Relaxed structures from a DFT study of Al on Ga's site at the threading edge (a-type) dislocation in GaN (P63mc)

They can include metastable forms and reference structures, such as a clean host or a free molecule. Learned potentials proposed many of the starting structures, and made any amorphous part.

Carriers that the clean core traps (340 Ga and 340 N atoms, charge +2), relaxed in r2SCAN:
680
Lattice="27.1075 0 -0.0001 1.6682 27.6389 -0.0003 0 0 10.3674" pbc="T T T"
Ga 19.481 0.199 -0.001
Ga 16.119 0.288 -0.001
Ga 12.717 0.48 -0.001
Ga 21.158 13.888 -0.001
Ga 19.661 16.664 0
Ga 22.657 16.65 -0.001
Ga 13.754 17.238 -0.001
Ga 15.447 19.967 -0.001
Ga 21.129 22.34 0.043
Ga 24.717 22.537 0.004
Ga 17.568 22.571 0.005
Ga 19.436 25.141 0.005
Ga 22.846 25.117 0.005
Ga 16.011 25.346 0.001
Ga 26.278 25.285 0.001
Ga 21.164 19.198 0.124
N 18.02 8.424 1.945
N 21.158 8.378 1.945
N 24.302 8.428 1.944
N 14.919 8.562 1.945
N 27.413 8.572 1.943
N 3.33 8.798 1.935
N 11.901 8.778 1.938
N 6.139 9.197 1.891
N 9.089 9.176 1.894
N 19.624 11.17 1.937
N 22.695 11.169 1.937
N 16.582 11.304 1.939
N 25.743 11.303 1.938
N 1.63 11.536 1.937
N 13.592 11.53 1.939
N 4.564 11.832 1.924
N 10.663 11.819 1.926
N 7.617 11.946 1.922
N 21.158 13.912 1.928
N 18.144 14.029 1.932
N 24.176 14.018 1.93
N 15.176 14.287 1.939
N 27.147 14.281 1.937
N 3.019 14.527 1.934
N 12.202 14.524 1.935
N 6.07 14.664 1.933
N 9.158 14.663 1.933
N 19.678 16.711 1.918
N 22.64 16.695 1.916
N 16.759 17.038 1.938
N 25.56 17.02 1.936
N 1.449 17.246 1.938
N 13.766 17.256 1.94
N 4.51 17.387 1.939
N 7.613 17.437 1.939
N 10.713 17.392 1.94
N 21.166 19.483 1.919
N 18.443 19.778 1.931
N 23.874 19.756 1.928
N 26.873 19.95 1.937
N 15.441 19.975 1.94
N 2.871 20.087 1.942
N 12.344 20.107 1.944
N 6.028 20.166 1.944
N 9.196 20.174 1.945
N 19.481 0.173 1.966
N 22.836 0.205 1.964
N 16.124 0.258 1.966
N 26.234 0.344 1.961
N 12.723 0.448 1.966
N 2.537 0.517 1.962
N 9.317 0.641 1.969
N 5.942 0.667 1.968
N 17.838 2.919 1.96
N 21.153 2.89 1.959
N 24.485 2.948 1.959
N 14.496 3.034 1.963
N 0.752 3.084 1.96
N 11.094 3.233 1.968
N 4.171 3.271 1.966
N 7.635 3.442 1.981
N 19.526 5.625 1.954
N 22.789 5.631 1.953
N 16.26 5.697 1.957
N 26.073 5.716 1.955
N 12.956 5.848 1.963
N 2.293 5.877 1.961
N 9.552 6.121 1.975
N 5.71 6.151 1.974
N 21.135 22.319 2.003
N 17.573 22.538 1.969
N 24.715 22.503 1.967
N 14.194 22.744 1.959
N 28.111 22.696 1.956
N 4.325 22.831 1.954
N 7.613 22.89 1.954
N 10.893 22.862 1.955
N 19.441 25.112 1.976
N 22.843 25.087 1.975
N 26.273 25.247 1.964
N 16.017 25.312 1.966
N 2.571 25.423 1.959
N 12.628 25.505 1.963
N 5.942 25.56 1.96
N 9.282 25.593 1.962
Ga 19.49 2.024 2.59
Ga 16.148 2.108 2.59
Ga 22.828 2.053 2.589
Ga 26.198 2.181 2.59
Ga 12.761 2.293 2.593
Ga 2.494 2.354 2.593
Ga 5.926 2.522 2.597
Ga 9.336 2.498 2.597
Ga 21.158 4.731 2.588
Ga 17.878 4.76 2.589
Ga 24.447 4.787 2.588
Ga 0.662 4.915 2.59
Ga 14.577 4.873 2.59
Ga 4.055 5.102 2.596
Ga 11.204 5.068 2.597
Ga 7.643 5.299 2.636
Ga 16.425 7.533 2.59
Ga 19.575 7.461 2.589
Ga 22.744 7.468 2.589
Ga 25.903 7.55 2.589
Ga 1.907 7.694 2.59
Ga 13.325 7.672 2.591
Ga 4.915 7.9 2.588
Ga 10.315 7.878 2.59
Ga 21.159 10.207 2.59
Ga 18.066 10.256 2.591
Ga 24.256 10.259 2.59
Ga 15.017 10.402 2.591
Ga 27.312 10.41 2.59
Ga 3.198 10.64 2.588
Ga 12.027 10.624 2.589
Ga 6.115 10.99 2.591
Ga 9.111 10.975 2.591
Ga 19.621 12.987 2.589
Ga 22.695 12.985 2.589
Ga 16.587 13.135 2.589
Ga 25.736 13.132 2.588
Ga 1.607 13.381 2.587
Ga 13.613 13.377 2.587
Ga 4.579 13.648 2.59
Ga 10.644 13.638 2.59
Ga 7.614 13.752 2.59
Ga 21.156 15.708 2.587
Ga 18.126 15.842 2.586
Ga 24.192 15.829 2.585
Ga 15.188 16.131 2.588
Ga 27.135 16.123 2.586
Ga 3.02 16.356 2.588
Ga 12.199 16.356 2.589
Ga 6.073 16.487 2.589
Ga 9.152 16.486 2.589
Ga 19.713 18.507 2.578
Ga 22.606 18.486 2.576
Ga 16.861 18.879 2.59
Ga 25.454 18.858 2.588
Ga 1.364 19.08 2.587
Ga 13.847 19.093 2.589
Ga 4.471 19.218 2.587
Ga 10.75 19.224 2.588
Ga 7.613 19.267 2.587
Ga 19.224 21.513 2.581
Ga 23.058 21.482 2.579
Ga 15.808 21.788 2.583
Ga 26.488 21.757 2.581
Ga 2.705 21.914 2.584
Ga 12.506 21.936 2.585
Ga 5.984 21.998 2.585
Ga 9.243 22.007 2.586
Ga 21.139 24.194 2.591
Ga 24.602 24.34 2.588
Ga 17.679 24.379 2.589
Ga 28.021 24.526 2.587
Ga 14.276 24.581 2.588
Ga 4.286 24.666 2.587
Ga 7.617 24.728 2.588
Ga 10.933 24.7 2.588
Ga 19.458 26.978 2.59
Ga 22.83 26.952 2.59
Ga 26.233 27.089 2.589
Ga 16.054 27.159 2.591
Ga 2.534 27.259 2.59
Ga 5.932 27.403 2.59
Ga 9.291 27.44 2.591
Ga 12.653 27.351 2.591
Ga 7.608 8.441 2.715
N 21.158 4.749 4.546
N 17.878 4.777 4.547
N 24.447 4.808 4.546
N 0.661 4.943 4.548
N 16.427 7.532 4.536
N 19.576 7.466 4.537
N 22.744 7.473 4.536
N 25.901 7.552 4.534
N 1.9 7.69 4.53
N 13.331 7.664 4.532
N 4.899 7.884 4.52
N 10.328 7.861 4.523
N 7.606 8.156 4.511
N 18.059 10.247 4.532
N 21.159 10.203 4.531
N 24.262 10.252 4.531
N 15.006 10.383 4.532
N 27.323 10.394 4.53
N 3.212 10.62 4.528
N 12.013 10.601 4.53
N 6.131 10.945 4.508
N 9.093 10.928 4.51
N 19.614 12.976 4.525
N 22.701 12.975 4.525
N 16.57 13.115 4.527
N 25.753 13.113 4.526
N 1.625 13.358 4.529
N 13.595 13.352 4.531
N 4.596 13.621 4.522
N 10.627 13.61 4.524
N 7.614 13.727 4.52
N 21.155 15.693 4.514
N 18.109 15.82 4.518
N 24.208 15.808 4.516
N 15.18 16.11 4.531
N 27.142 16.103 4.529
N 3.029 16.337 4.529
N 12.19 16.335 4.531
N 6.077 16.471 4.529
N 9.148 16.47 4.529
N 22.632 18.443 4.483
N 19.683 18.463 4.486
N 25.443 18.841 4.527
N 16.871 18.861 4.53
N 1.359 19.067 4.535
N 13.852 19.077 4.537
N 4.47 19.211 4.536
N 10.752 19.215 4.537
N 7.613 19.261 4.536
N 2.699 21.923 4.547
N 12.512 21.942 4.548
N 5.983 22.008 4.545
N 9.246 22.015 4.545
N 19.49 2.046 4.554
N 16.144 2.134 4.555
N 22.83 2.079 4.552
N 26.201 2.216 4.551
N 12.755 2.327 4.558
N 2.498 2.392 4.556
N 9.33 2.527 4.567
N 5.929 2.552 4.567
N 14.577 4.895 4.551
N 4.058 5.137 4.559
N 11.199 5.101 4.561
N 7.638 5.32 4.595
N 19.22 21.518 4.568
N 23.062 21.489 4.565
N 15.816 21.791 4.555
N 26.479 21.763 4.552
N 21.137 24.198 4.573
N 17.678 24.406 4.56
N 24.601 24.369 4.558
N 14.276 24.605 4.554
N 28.019 24.555 4.551
N 4.287 24.691 4.55
N 7.618 24.749 4.55
N 10.934 24.72 4.552
N 19.455 26.998 4.561
N 22.83 26.972 4.56
N 26.235 27.122 4.554
N 16.049 27.191 4.557
N 2.538 27.295 4.553
N 5.936 27.434 4.556
N 12.648 27.381 4.558
N 9.291 27.466 4.557
Ga 19.481 0.199 5.183
Ga 22.84 0.236 5.182
Ga 16.119 0.288 5.183
Ga 26.237 0.381 5.182
Ga 12.717 0.48 5.183
Ga 2.539 0.55 5.182
Ga 5.941 0.687 5.182
Ga 9.314 0.661 5.183
Ga 17.839 2.939 5.18
Ga 21.155 2.911 5.18
Ga 24.486 2.974 5.179
Ga 0.751 3.113 5.179
Ga 14.496 3.058 5.18
Ga 4.17 3.3 5.18
Ga 11.093 3.26 5.18
Ga 7.633 3.445 5.183
Ga 19.529 5.633 5.178
Ga 22.788 5.641 5.177
Ga 16.266 5.703 5.177
Ga 26.067 5.726 5.176
Ga 2.284 5.883 5.173
Ga 12.965 5.852 5.174
Ga 9.548 6.126 5.173
Ga 5.714 6.158 5.171
Ga 18.021 8.415 5.18
Ga 21.159 8.372 5.179
Ga 24.301 8.421 5.179
Ga 14.925 8.547 5.181
Ga 27.407 8.559 5.179
Ga 3.319 8.782 5.18
Ga 11.911 8.759 5.181
Ga 9.059 9.132 5.169
Ga 6.166 9.154 5.168
Ga 19.62 11.153 5.182
Ga 22.698 11.153 5.181
Ga 16.573 11.283 5.181
Ga 25.752 11.283 5.18
Ga 1.637 11.516 5.178
Ga 13.584 11.508 5.179
Ga 4.58 11.811 5.177
Ga 10.646 11.797 5.178
Ga 7.616 11.932 5.178
Ga 21.158 13.888 5.182
Ga 18.128 14.001 5.182
Ga 24.192 13.992 5.181
Ga 15.159 14.262 5.179
Ga 27.164 14.258 5.178
Ga 3.036 14.508 5.18
Ga 12.184 14.504 5.181
Ga 6.077 14.654 5.18
Ga 9.15 14.653 5.181
Ga 19.661 16.664 5.183
Ga 22.657 16.65 5.182
Ga 16.744 17.015 5.181
Ga 25.574 16.999 5.179
Ga 1.46 17.23 5.182
Ga 13.754 17.238 5.183
Ga 4.516 17.38 5.182
Ga 7.613 17.433 5.181
Ga 10.706 17.384 5.182
Ga 23.857 19.74 5.179
Ga 18.457 19.761 5.182
Ga 26.865 19.945 5.181
Ga 15.447 19.968 5.183
Ga 2.868 20.09 5.181
Ga 12.346 20.106 5.182
Ga 6.027 20.172 5.181
Ga 9.196 20.178 5.181
Ga 21.13 22.34 5.227
Ga 24.716 22.537 5.187
Ga 17.568 22.571 5.189
Ga 28.11 22.724 5.181
Ga 14.195 22.766 5.182
Ga 4.325 22.853 5.18
Ga 7.614 22.908 5.18
Ga 10.894 22.879 5.181
Ga 19.436 25.141 5.189
Ga 22.846 25.117 5.189
Ga 16.011 25.346 5.185
Ga 26.278 25.285 5.184
Ga 2.574 25.458 5.182
Ga 12.624 25.531 5.182
Ga 5.944 25.586 5.181
Ga 9.282 25.615 5.181
Ga 21.164 19.199 5.307
N 19.481 0.173 7.149
N 22.836 0.205 7.148
N 16.124 0.258 7.15
N 26.234 0.344 7.145
N 12.723 0.448 7.149
N 2.537 0.517 7.146
N 17.838 2.919 7.144
N 21.153 2.89 7.142
N 24.485 2.948 7.142
N 14.496 3.034 7.146
N 0.752 3.084 7.144
N 4.171 3.271 7.15
N 19.526 5.625 7.137
N 22.789 5.631 7.137
N 16.26 5.697 7.14
N 26.073 5.716 7.139
N 12.956 5.848 7.146
N 2.293 5.877 7.145
N 18.02 8.424 7.129
N 21.158 8.378 7.128
N 24.302 8.428 7.128
N 14.919 8.562 7.129
N 27.413 8.572 7.127
N 3.33 8.798 7.119
N 11.901 8.778 7.122
N 6.139 9.197 7.074
N 9.089 9.176 7.077
N 19.624 11.17 7.121
N 22.695 11.169 7.12
N 16.582 11.304 7.123
N 25.743 11.303 7.121
N 1.63 11.536 7.121
N 13.592 11.53 7.123
N 4.564 11.832 7.108
N 10.663 11.819 7.11
N 7.617 11.946 7.106
N 21.158 13.912 7.112
N 18.144 14.029 7.116
N 24.176 14.018 7.114
N 15.176 14.287 7.123
N 27.147 14.281 7.121
N 3.019 14.527 7.118
N 12.202 14.524 7.119
N 6.07 14.664 7.117
N 9.158 14.663 7.117
N 19.678 16.711 7.102
N 22.64 16.695 7.1
N 16.759 17.038 7.122
N 25.56 17.02 7.119
N 1.449 17.246 7.122
N 13.766 17.256 7.124
N 4.51 17.387 7.122
N 7.613 17.437 7.123
N 10.713 17.392 7.123
N 21.166 19.483 7.103
N 18.443 19.778 7.115
N 23.873 19.756 7.112
N 15.441 19.975 7.124
N 26.873 19.95 7.121
N 2.871 20.087 7.126
N 12.344 20.107 7.128
N 6.028 20.166 7.128
N 9.196 20.174 7.129
N 14.194 22.744 7.142
N 28.111 22.696 7.139
N 4.325 22.831 7.137
N 7.613 22.89 7.137
N 10.893 22.862 7.139
N 26.273 25.247 7.148
N 2.571 25.424 7.143
N 12.628 25.505 7.147
N 5.942 25.56 7.144
N 9.282 25.593 7.145
N 9.316 0.641 7.153
N 5.942 0.667 7.152
N 11.094 3.233 7.152
N 7.635 3.442 7.165
N 9.552 6.121 7.159
N 5.71 6.151 7.157
N 21.135 22.319 7.187
N 17.573 22.538 7.153
N 24.715 22.503 7.151
N 19.441 25.112 7.159
N 22.843 25.087 7.158
N 16.017 25.312 7.15
Ga 19.49 2.024 7.773
Ga 16.148 2.108 7.774
Ga 22.828 2.053 7.773
Ga 26.198 2.181 7.774
Ga 12.761 2.293 7.777
Ga 2.494 2.354 7.777
Ga 5.926 2.522 7.781
Ga 9.336 2.498 7.781
Ga 21.158 4.731 7.772
Ga 17.878 4.76 7.773
Ga 24.447 4.787 7.772
Ga 0.662 4.915 7.773
Ga 14.577 4.873 7.774
Ga 4.055 5.102 7.78
Ga 11.204 5.068 7.78
Ga 7.643 5.299 7.819
Ga 16.425 7.533 7.774
Ga 19.575 7.461 7.773
Ga 22.744 7.468 7.773
Ga 25.903 7.55 7.773
Ga 1.907 7.694 7.773
Ga 13.325 7.672 7.775
Ga 4.915 7.9 7.772
Ga 10.315 7.878 7.773
Ga 21.159 10.207 7.773
Ga 18.066 10.256 7.774
Ga 24.256 10.259 7.774
Ga 15.017 10.402 7.774
Ga 27.312 10.41 7.774
Ga 3.198 10.64 7.771
Ga 12.027 10.624 7.772
Ga 6.115 10.99 7.774
Ga 9.111 10.975 7.775
Ga 19.621 12.987 7.773
Ga 22.695 12.985 7.772
Ga 16.587 13.135 7.773
Ga 25.736 13.132 7.772
Ga 1.607 13.381 7.77
Ga 13.613 13.377 7.771
Ga 4.579 13.648 7.773
Ga 10.644 13.638 7.774
Ga 7.614 13.752 7.774
Ga 21.155 15.707 7.77
Ga 18.126 15.842 7.77
Ga 24.192 15.829 7.769
Ga 15.188 16.131 7.771
Ga 27.135 16.123 7.77
Ga 3.02 16.356 7.772
Ga 12.199 16.356 7.773
Ga 6.073 16.487 7.773
Ga 9.152 16.486 7.773
Ga 19.713 18.506 7.762
Ga 22.606 18.486 7.76
Ga 16.861 18.879 7.773
Ga 25.454 18.857 7.771
Ga 1.364 19.08 7.771
Ga 13.847 19.093 7.773
Ga 4.471 19.218 7.771
Ga 10.75 19.224 7.772
Ga 7.613 19.267 7.771
Ga 19.224 21.513 7.765
Ga 23.059 21.482 7.764
Ga 15.808 21.788 7.766
Ga 26.488 21.757 7.764
Ga 2.705 21.914 7.767
Ga 12.506 21.936 7.769
Ga 5.984 21.998 7.769
Ga 9.243 22.007 7.769
Ga 21.139 24.194 7.774
Ga 24.602 24.34 7.771
Ga 17.679 24.38 7.772
Ga 28.021 24.526 7.771
Ga 14.276 24.582 7.772
Ga 4.286 24.666 7.771
Ga 7.617 24.728 7.771
Ga 10.933 24.7 7.772
Ga 19.458 26.978 7.774
Ga 22.83 26.952 7.774
Ga 26.233 27.089 7.773
Ga 16.054 27.159 7.774
Ga 2.534 27.259 7.773
Ga 5.932 27.403 7.774
Ga 9.291 27.44 7.774
Ga 12.653 27.351 7.775
Ga 7.608 8.441 7.899
N 19.49 2.046 9.737
N 16.144 2.134 9.739
N 22.83 2.079 9.736
N 26.201 2.216 9.735
N 12.755 2.327 9.742
N 2.498 2.392 9.74
N 21.158 4.749 9.73
N 17.878 4.777 9.731
N 24.447 4.808 9.729
N 0.661 4.943 9.732
N 14.577 4.895 9.734
N 4.058 5.137 9.743
N 11.199 5.101 9.745
N 16.427 7.532 9.72
N 19.576 7.466 9.721
N 22.744 7.473 9.72
N 25.901 7.552 9.718
N 1.9 7.69 9.713
N 13.331 7.664 9.716
N 4.899 7.884 9.704
N 10.328 7.861 9.706
N 7.606 8.156 9.695
N 18.059 10.247 9.715
N 21.159 10.203 9.715
N 24.262 10.252 9.714
N 15.006 10.383 9.716
N 27.323 10.394 9.714
N 3.212 10.62 9.712
N 12.013 10.601 9.714
N 6.131 10.945 9.692
N 9.093 10.928 9.694
N 19.614 12.976 9.709
N 22.701 12.975 9.709
N 16.57 13.115 9.711
N 25.753 13.113 9.71
N 1.625 13.358 9.713
N 13.595 13.352 9.714
N 4.596 13.621 9.706
N 10.627 13.61 9.707
N 7.614 13.727 9.703
N 21.155 15.693 9.698
N 18.109 15.82 9.702
N 24.208 15.808 9.7
N 15.18 16.11 9.715
N 27.142 16.103 9.713
N 3.029 16.337 9.713
N 12.19 16.335 9.715
N 6.077 16.471 9.712
N 9.148 16.469 9.713
N 22.632 18.443 9.667
N 19.683 18.463 9.67
N 25.443 18.841 9.71
N 16.871 18.861 9.714
N 1.359 19.067 9.719
N 13.852 19.077 9.72
N 4.47 19.211 9.72
N 10.752 19.215 9.721
N 7.613 19.261 9.72
N 23.062 21.489 9.75
N 15.816 21.791 9.738
N 26.479 21.763 9.736
N 2.699 21.923 9.731
N 12.512 21.942 9.732
N 5.983 22.008 9.729
N 9.246 22.015 9.729
N 17.678 24.406 9.743
N 24.601 24.369 9.741
N 14.276 24.605 9.738
N 28.02 24.555 9.735
N 4.287 24.691 9.734
N 7.618 24.749 9.734
N 10.934 24.72 9.735
N 19.455 26.998 9.745
N 22.83 26.973 9.744
N 26.235 27.122 9.738
N 16.049 27.191 9.741
N 2.538 27.295 9.737
N 5.936 27.434 9.74
N 12.648 27.381 9.742
N 9.291 27.466 9.741
N 9.33 2.527 9.751
N 5.929 2.552 9.75
N 7.638 5.32 9.779
N 19.219 21.518 9.751
N 21.137 24.198 9.756
Ga 22.84 0.236 10.366
Ga 26.237 0.381 10.365
Ga 2.539 0.55 10.365
Ga 5.941 0.687 10.366
Ga 9.314 0.661 10.366
Ga 17.839 2.939 10.364
Ga 21.155 2.911 10.363
Ga 24.486 2.974 10.363
Ga 0.751 3.113 10.363
Ga 14.496 3.058 10.364
Ga 4.17 3.3 10.364
Ga 11.093 3.26 10.364
Ga 7.633 3.445 10.366
Ga 19.529 5.633 10.362
Ga 22.788 5.641 10.361
Ga 16.266 5.703 10.361
Ga 26.067 5.726 10.359
Ga 2.284 5.883 10.357
Ga 12.965 5.852 10.358
Ga 9.548 6.126 10.356
Ga 5.714 6.158 10.355
Ga 18.021 8.415 10.364
Ga 21.159 8.372 10.363
Ga 24.301 8.421 10.363
Ga 14.925 8.547 10.365
Ga 27.407 8.559 10.363
Ga 3.319 8.782 10.364
Ga 11.911 8.759 10.365
Ga 9.059 9.132 10.353
Ga 6.166 9.154 10.351
Ga 19.62 11.153 10.365
Ga 22.698 11.153 10.365
Ga 16.573 11.283 10.365
Ga 25.752 11.284 10.364
Ga 1.637 11.516 10.362
Ga 13.584 11.508 10.363
Ga 4.58 11.811 10.361
Ga 10.646 11.797 10.362
Ga 7.616 11.932 10.362
Ga 18.128 14.001 10.366
Ga 24.192 13.992 10.365
Ga 15.159 14.262 10.363
Ga 27.164 14.258 10.362
Ga 3.036 14.508 10.364
Ga 12.184 14.504 10.364
Ga 6.077 14.654 10.364
Ga 9.15 14.653 10.364
Ga 16.744 17.015 10.364
Ga 25.574 16.999 10.363
Ga 1.46 17.23 10.365
Ga 4.516 17.38 10.365
Ga 7.613 17.433 10.365
Ga 10.706 17.384 10.366
Ga 23.857 19.74 10.363
Ga 18.457 19.761 10.366
Ga 26.865 19.945 10.364
Ga 2.869 20.09 10.365
Ga 12.346 20.106 10.366
Ga 6.027 20.172 10.364
Ga 9.196 20.178 10.365
Ga 28.11 22.724 10.365
Ga 14.195 22.766 10.366
Ga 4.325 22.853 10.363
Ga 7.614 22.908 10.364
Ga 10.894 22.879 10.364
Ga 2.574 25.458 10.365
Ga 12.624 25.531 10.366
Ga 5.944 25.586 10.364
Ga 9.282 25.615 10.365
